Relaxed crystal structures

NaSi2BO6 (P-1), relaxed in r2SCAN:
{"group": "P-1", "cell": {"a": 5.953, "b": 6.141, "c": 4.993, "alpha": 77.63, "beta": 102.75, "gamma": 95.85}, "sites": [["Na", "2i", 0.3138, 0.3067, 0.2587], ["Si", "2i", 0.8916, 0.9068, 0.2369], ["B", "2i", 0.3925, 0.7979, 0.2225], ["Si", "2i", 0.7866, 0.3795, 0.2767], ["O", "2i", 0.1852, 0.9596, 0.1214], ["O", "2i", 0.9727, 0.178, 0.38], ["O", "2i", 0.6206, 0.9029, 0.2944], ["O", "2i", 0.8918, 0.6333, 0.1997], ["O", "2i", 0.3795, 0.6707, 0.0056], ["O", "2i", 0.6588, 0.3569, 0.53]]}

NaB2AsO6 (I41/a), relaxed in r2SCAN:
{"group": "I4_1/a", "origin": 2, "cell": {"a": 11.665, "c": 12.662}, "sites": [["Na", "16f", 0.3427, 0.3686, 0.0791], ["B", "16f", 0.039, 0.3931, 0.1593], ["As", "16f", 0.1642, 0.6213, 0.1234], ["B", "16f", 0.4058, 0.646, 0.0887], ["O", "16f", 0.1301, 0.3258, 0.1233], ["O", "16f", 0.0631, 0.5194, 0.1249], ["O", "16f", 0.1452, 0.7005, 0.2341], ["O", "16f", 0.1373, 0.7199, 0.0305], ["O", "16f", 0.299, 0.5651, 0.114], ["O", "16f", 0.488, 0.6189, 0.1673]]}

NaB2AsO6 (P43212), relaxed in r2SCAN:
{"group": "P4_32_12", "cell": {"a": 6.701, "c": 8.82}, "sites": [["Na", "4a", 0.7808, 0.7808, 0], ["As", "4a", 0.4513, 0.4513, 0], ["B", "8b", 0.396, 0.1316, 0.1869], ["O", "8b", 0.5506, 0.0805, 0.2899], ["O", "8b", 0.2026, 0.0698, 0.2735], ["O", "8b", 0.3761, 0.3576, 0.1684]]}
